Relaxed structures from a DFT study of CH3CH2CH3 adsorbed on Ni(111)

They can include metastable forms and reference structures, such as a clean host or a free molecule. Learned potentials proposed many of the starting structures, and made any amorphous part.

A slab (C3H8Ni64, net moment 39.7 μB), relaxed in rev-vdW-DF2 with the first 32 atoms held:
75
Lattice="9.8909 0 0 -4.9455 8.5658 0 0 0 25" pbc="T T F"
Ni 0 0 6
Ni 2.473 0 6
Ni 4.946 0 6
Ni 7.418 0 6
Ni -1.236 2.141 6
Ni 1.236 2.141 6
Ni 3.709 2.141 6
Ni 6.182 2.141 6
Ni -2.473 4.283 6
Ni 0 4.283 6
Ni 2.473 4.283 6
Ni 4.946 4.283 6
Ni -3.709 6.424 6
Ni -1.236 6.424 6
Ni 1.236 6.424 6
Ni 3.709 6.424 6
Ni 0 1.428 8.019
Ni 2.473 1.428 8.019
Ni 4.946 1.428 8.019
Ni 7.418 1.428 8.019
Ni -1.236 3.569 8.019
Ni 1.236 3.569 8.019
Ni 3.709 3.569 8.019
Ni 6.182 3.569 8.019
Ni -2.473 5.71 8.019
Ni 0 5.71 8.019
Ni 2.473 5.71 8.019
Ni 4.946 5.71 8.019
Ni -3.709 7.852 8.019
Ni -1.236 7.852 8.019
Ni 1.236 7.852 8.019
Ni 3.709 7.852 8.019
Ni 1.24 0.712 10.033
Ni 3.714 0.712 10.032
Ni 6.185 0.711 10.031
Ni 8.658 0.712 10.032
Ni 0.004 2.853 10.033
Ni 2.477 2.853 10.033
Ni 4.949 2.855 10.034
Ni 7.422 2.853 10.031
Ni -1.232 4.995 10.032
Ni 1.24 4.995 10.032
Ni 3.714 4.994 10.034
Ni 6.184 4.994 10.037
Ni -2.468 7.136 10.032
Ni 0.004 7.136 10.032
Ni 2.476 7.136 10.031
Ni 4.949 7.136 10.031
Ni 0.003 0.001 12.028
Ni 2.477 0 12.03
Ni -1.231 2.138 12.029
Ni 1.24 2.14 12.032
Ni 3.711 2.138 12.029
Ni 6.187 2.135 12.024
Ni -2.463 4.28 12.028
Ni 0.005 4.281 12.03
Ni 2.473 4.281 12.029
Ni 4.946 4.28 12.043
Ni -3.704 6.429 12.028
Ni -1.232 6.423 12.029
Ni 1.24 6.423 12.031
Ni 3.709 6.426 12.024
Ni 0.004 8.564 12.031
Ni 2.476 8.564 12.03
H 4.963 4.283 14.265
H -2.433 4.228 14.667
H -3.734 6.475 14.673
H 6.668 2.753 15.275
C 5.388 4.528 15.271
H 4.485 6.521 15.28
C 6.741 3.842 15.416
C 5.466 6.042 15.42
H 4.666 4.108 15.991
H 7.177 4.031 16.41
H 5.845 6.324 16.416

A slab (C3H8Ni64, net moment 39.7 μB), relaxed in rev-vdW-DF2 with the first 32 atoms held:
75
Lattice="9.8909 0 0 -4.9455 8.5658 0 0 0 25" pbc="T T F"
Ni 0 0 6
Ni 2.473 0 6
Ni 4.946 0 6
Ni 7.418 0 6
Ni -1.236 2.141 6
Ni 1.236 2.141 6
Ni 3.709 2.141 6
Ni 6.182 2.141 6
Ni -2.473 4.283 6
Ni 0 4.283 6
Ni 2.473 4.283 6
Ni 4.946 4.283 6
Ni -3.709 6.424 6
Ni -1.236 6.424 6
Ni 1.236 6.424 6
Ni 3.709 6.424 6
Ni 0 1.428 8.019
Ni 2.473 1.428 8.019
Ni 4.946 1.428 8.019
Ni 7.418 1.428 8.019
Ni -1.236 3.569 8.019
Ni 1.236 3.569 8.019
Ni 3.709 3.569 8.019
Ni 6.182 3.569 8.019
Ni -2.473 5.71 8.019
Ni 0 5.71 8.019
Ni 2.473 5.71 8.019
Ni 4.946 5.71 8.019
Ni -3.709 7.852 8.019
Ni -1.236 7.852 8.019
Ni 1.236 7.852 8.019
Ni 3.709 7.852 8.019
Ni 1.24 0.712 10.033
Ni 3.712 0.712 10.033
Ni 6.185 0.712 10.031
Ni 8.658 0.713 10.035
Ni 0.002 2.852 10.034
Ni 2.476 2.854 10.032
Ni 4.949 2.853 10.031
Ni 7.423 2.852 10.037
Ni -1.233 4.995 10.031
Ni 1.241 4.994 10.031
Ni 3.712 4.995 10.032
Ni 6.185 4.995 10.032
Ni -2.47 7.136 10.033
Ni 0.004 7.136 10.032
Ni 2.477 7.135 10.031
Ni 4.948 7.136 10.032
Ni -1.231 2.138 12.045
Ni 1.243 2.139 12.029
Ni 3.711 2.139 12.03
Ni 6.178 2.138 12.027
Ni -2.473 4.286 12.029
Ni 0.005 4.285 12.024
Ni 2.476 4.281 12.031
Ni 4.947 4.281 12.03
Ni -3.707 6.423 12.03
Ni -1.233 6.424 12.029
Ni 1.239 6.422 12.03
Ni 3.712 6.422 12.031
Ni -4.94 8.561 12.029
Ni -2.47 8.564 12.032
Ni 0.001 8.562 12.029
Ni 2.474 8.559 12.024
H -1.219 2.147 14.238
H 6.201 1.886 14.727
H 7.325 4.229 14.717
H 7.132 0.469 15.267
C 8.261 2.342 15.261
H -0.887 4.399 15.282
C 6.975 1.545 15.438
C -1.823 3.842 15.439
H -0.85 1.97 15.948
H -2.197 4.076 16.449
H 6.567 1.673 16.453

A slab (C3H8Ni64, net moment 39.7 μB), relaxed in rev-vdW-DF2 with the first 32 atoms held:
75
Lattice="9.8909 0 0 -4.9455 8.5658 0 0 0 25" pbc="T T F"
Ni 0 0 6
Ni 2.473 0 6
Ni 4.946 0 6
Ni 7.418 0 6
Ni -1.236 2.141 6
Ni 1.236 2.141 6
Ni 3.709 2.141 6
Ni 6.182 2.141 6
Ni -2.473 4.283 6
Ni 0 4.283 6
Ni 2.473 4.283 6
Ni 4.946 4.283 6
Ni -3.709 6.424 6
Ni -1.236 6.424 6
Ni 1.236 6.424 6
Ni 3.709 6.424 6
Ni 0 1.428 8.019
Ni 2.473 1.428 8.019
Ni 4.946 1.428 8.019
Ni 7.418 1.428 8.019
Ni -1.236 3.569 8.019
Ni 1.236 3.569 8.019
Ni 3.709 3.569 8.019
Ni 6.182 3.569 8.019
Ni -2.473 5.71 8.019
Ni 0 5.71 8.019
Ni 2.473 5.71 8.019
Ni 4.946 5.71 8.019
Ni -3.709 7.852 8.019
Ni -1.236 7.852 8.019
Ni 1.236 7.852 8.019
Ni 3.709 7.852 8.019
Ni 1.24 0.712 10.033
Ni 3.713 0.711 10.031
Ni 6.185 0.712 10.031
Ni 8.658 0.712 10.033
Ni 0.003 2.853 10.033
Ni 2.476 2.853 10.032
Ni 4.949 2.855 10.036
Ni 7.422 2.853 10.033
Ni -1.232 4.995 10.031
Ni 1.24 4.995 10.032
Ni 3.714 4.994 10.035
Ni 6.184 4.994 10.035
Ni -2.469 7.136 10.031
Ni 0.004 7.136 10.031
Ni 2.476 7.136 10.032
Ni 4.949 7.136 10.032
Ni 0.003 -0.001 12.032
Ni -1.232 2.139 12.031
Ni 1.239 2.139 12.032
Ni 3.708 2.136 12.025
Ni 6.188 2.135 12.028
Ni -2.464 4.282 12.028
Ni 0.004 4.281 12.03
Ni 2.472 4.281 12.028
Ni 4.945 4.283 12.044
Ni -3.705 6.428 12.025
Ni -1.233 6.424 12.028
Ni 1.239 6.423 12.031
Ni 3.711 6.427 12.028
Ni -2.47 8.564 12.031
Ni 0.002 8.563 12.028
Ni 2.476 8.564 12.03
H 4.908 4.302 14.229
H 6.152 2.165 14.751
H -2.513 4.457 14.752
H 4.456 2.078 15.283
C 5.292 4.099 15.261
H -3.385 5.919 15.272
C 5.414 2.593 15.454
C 6.611 4.838 15.451
H 4.52 4.512 15.932
H 5.755 2.351 16.474
H 7 4.697 16.472

A slab (C3H8Ni64, net moment 39.7 μB), relaxed in rev-vdW-DF2 with the first 32 atoms held:
75
Lattice="9.8909 0 0 -4.9455 8.5658 0 0 0 25" pbc="T T F"
Ni 0 0 6
Ni 2.473 0 6
Ni 4.946 0 6
Ni 7.418 0 6
Ni -1.236 2.141 6
Ni 1.236 2.141 6
Ni 3.709 2.141 6
Ni 6.182 2.141 6
Ni -2.473 4.283 6
Ni 0 4.283 6
Ni 2.473 4.283 6
Ni 4.946 4.283 6
Ni -3.709 6.424 6
Ni -1.236 6.424 6
Ni 1.236 6.424 6
Ni 3.709 6.424 6
Ni 0 1.428 8.019
Ni 2.473 1.428 8.019
Ni 4.946 1.428 8.019
Ni 7.418 1.428 8.019
Ni -1.236 3.569 8.019
Ni 1.236 3.569 8.019
Ni 3.709 3.569 8.019
Ni 6.182 3.569 8.019
Ni -2.473 5.71 8.019
Ni 0 5.71 8.019
Ni 2.473 5.71 8.019
Ni 4.946 5.71 8.019
Ni -3.709 7.852 8.019
Ni -1.236 7.852 8.019
Ni 1.236 7.852 8.019
Ni 3.709 7.852 8.019
Ni 1.24 0.712 10.033
Ni 3.713 0.711 10.031
Ni 6.185 0.711 10.031
Ni 8.658 0.712 10.033
Ni 0.004 2.853 10.033
Ni 2.476 2.853 10.032
Ni 4.949 2.854 10.034
Ni 7.422 2.853 10.032
Ni -1.233 4.995 10.031
Ni 1.24 4.995 10.031
Ni 3.714 4.994 10.035
Ni 6.184 4.994 10.035
Ni -2.469 7.136 10.031
Ni 0.004 7.136 10.031
Ni 2.476 7.136 10.031
Ni 4.949 7.136 10.033
Ni 0.003 -0.001 12.031
Ni -1.232 2.139 12.032
Ni 1.239 2.139 12.032
Ni 3.709 2.136 12.028
Ni 6.188 2.136 12.028
Ni -2.464 4.279 12.025
Ni 0.003 4.281 12.031
Ni 2.47 4.279 12.025
Ni 4.948 4.277 12.044
Ni -3.704 6.427 12.027
Ni -1.232 6.422 12.028
Ni 1.238 6.422 12.029
Ni 3.709 6.427 12.028
Ni -2.469 8.564 12.03
Ni 0.003 8.563 12.03
Ni 2.475 8.564 12.03
H 4.95 4.202 14.212
H -3.611 6.282 14.767
H 3.681 6.32 14.761
C 4.955 4.624 15.25
H -2.756 4.804 15.268
H 2.782 4.869 15.266
C 6.24 5.417 15.454
C 3.695 5.456 15.451
H 4.941 3.739 15.909
H 6.302 5.811 16.481
H 3.644 5.855 16.476

A slab (C3H8Ni64, net moment 39.7 μB), relaxed in rev-vdW-DF2 with the first 32 atoms held:
75
Lattice="9.8909 0 0 -4.9455 8.5658 0 0 0 25" pbc="T T F"
Ni 0 0 6
Ni 2.473 0 6
Ni 4.946 0 6
Ni 7.418 0 6
Ni -1.236 2.141 6
Ni 1.236 2.141 6
Ni 3.709 2.141 6
Ni 6.182 2.141 6
Ni -2.473 4.283 6
Ni 0 4.283 6
Ni 2.473 4.283 6
Ni 4.946 4.283 6
Ni -3.709 6.424 6
Ni -1.236 6.424 6
Ni 1.236 6.424 6
Ni 3.709 6.424 6
Ni 0 1.428 8.019
Ni 2.473 1.428 8.019
Ni 4.946 1.428 8.019
Ni 7.418 1.428 8.019
Ni -1.236 3.569 8.019
Ni 1.236 3.569 8.019
Ni 3.709 3.569 8.019
Ni 6.182 3.569 8.019
Ni -2.473 5.71 8.019
Ni 0 5.71 8.019
Ni 2.473 5.71 8.019
Ni 4.946 5.71 8.019
Ni -3.709 7.852 8.019
Ni -1.236 7.852 8.019
Ni 1.236 7.852 8.019
Ni 3.709 7.852 8.019
Ni 1.24 0.712 10.031
Ni 3.713 0.712 10.032
Ni 6.186 0.712 10.031
Ni 8.658 0.713 10.037
Ni 0.002 2.853 10.034
Ni 2.477 2.854 10.031
Ni 4.949 2.854 10.031
Ni 7.423 2.853 10.034
Ni -1.233 4.995 10.032
Ni 1.24 4.994 10.032
Ni 3.713 4.995 10.032
Ni 6.185 4.994 10.032
Ni -2.469 7.136 10.033
Ni 0.004 7.136 10.033
Ni 2.477 7.136 10.032
Ni 4.949 7.136 10.032
Ni -1.233 2.143 12.044
Ni 1.244 2.14 12.024
Ni 3.712 2.14 12.03
Ni 6.18 2.14 12.024
Ni -2.471 4.285 12.028
Ni 0.005 4.285 12.028
Ni 2.476 4.281 12.031
Ni 4.948 4.281 12.031
Ni -3.705 6.421 12.03
Ni -1.233 6.423 12.032
Ni 1.239 6.421 12.03
Ni 3.712 6.421 12.03
Ni -4.938 8.559 12.028
Ni -2.468 8.563 12.029
Ni 0.001 8.563 12.029
Ni 2.472 8.559 12.028
H -1.226 2.171 14.234
H 0.067 0.053 14.722
H 7.36 0.061 14.729
H 0.951 1.497 15.269
H 6.488 1.513 15.276
C 8.666 1.72 15.259
C 0.044 0.897 15.437
C 7.391 0.906 15.442
H -1.22 2.586 15.944
H 0.1 0.468 16.45
H 7.336 0.48 16.456
